Relaxed point defects in CdAl4As3PSe (R3m)

Each is one defect in a periodic cell, named by the atoms that it adds and removes. Nearby atoms may have rearranged, and its site needn't be the most stable one. Unless it was free, the lattice is the bulk crystal's, which may come from another functional.

One Al vacancy (Al27As21Cd7P7Se7, net moment 1 μB), relaxed in r2SCAN:
69
Lattice="8.0364 6.9597 0 -18.082 -3.4799 0 8.0364 4.6398 16.684" pbc="T T T"
Cd -10.035 3.099 1.818
As -12.116 -0.081 2.489
As -8.055 -0.058 2.494
As -4.088 -0.005 2.485
As -5.921 3.458 2.473
As -1.966 3.512 2.545
As 2.002 3.49 2.548
Al 5.895 5.72 3.245
As 0.012 2.243 3.33
Al -7.88 2.251 3.257
Al -14.083 -1.238 3.367
Al -10.07 -1.118 3.371
Al -3.964 2.28 3.361
Al 1.972 5.818 3.363
As -8.05 2.348 5.744
As 6.049 5.83 5.736
As -14.053 -1.139 5.826
As -4.022 2.344 5.824
As 0.004 2.391 5.831
As -2.023 5.831 5.832
As 2.02 5.834 5.825
Al -10.046 1.196 6.625
Al -6.041 1.196 6.638
Al -2.028 1.166 6.619
Al 4.042 4.673 6.625
Al 10.07 8.125 6.621
Al -4.017 4.657 6.666
Al 0.002 4.726 6.659
As -10.047 1.178 9.097
As -6.03 1.173 9.109
As -4.028 4.653 9.129
As -0.001 4.658 9.117
As 4.034 4.657 9.094
As 6.044 8.141 9.094
As 10.033 8.129 9.092
Al -2.011 3.502 9.949
Al 2.02 3.494 9.919
Al 4.033 6.974 9.932
Al -12.049 0.016 9.958
Al -6.04 3.486 9.953
Al -0.005 6.982 9.954
Al 8.036 6.966 9.955
P -12.052 0.008 12.344
P -6.041 3.473 12.344
P -2.007 3.5 12.335
P 2.014 3.482 12.301
P -0.009 6.971 12.336
P 4.035 6.959 12.32
P 8.037 6.957 12.339
Al -4.011 2.319 13.027
Al 2.008 5.81 13.012
Al 8.037 9.279 13.018
Al 12.057 9.278 13.039
Al -8.044 2.32 13.139
Al -2.009 5.815 13.131
Al 6.032 5.801 13.131
Se -3.982 2.289 15.428
Se 2.039 5.794 15.405
Se 12.019 9.223 15.442
Se 8.027 9.31 15.416
Se -8.294 2.157 15.517
Se 6.274 5.627 15.508
Se -2.012 6.079 15.515
Cd -3.912 4.667 16.565
Cd -0.076 4.712 16.571
Cd 4.111 4.662 16.563
Cd 6.067 7.965 16.583
Cd 9.988 7.984 16.59
Cd 1.921 8.182 16.552
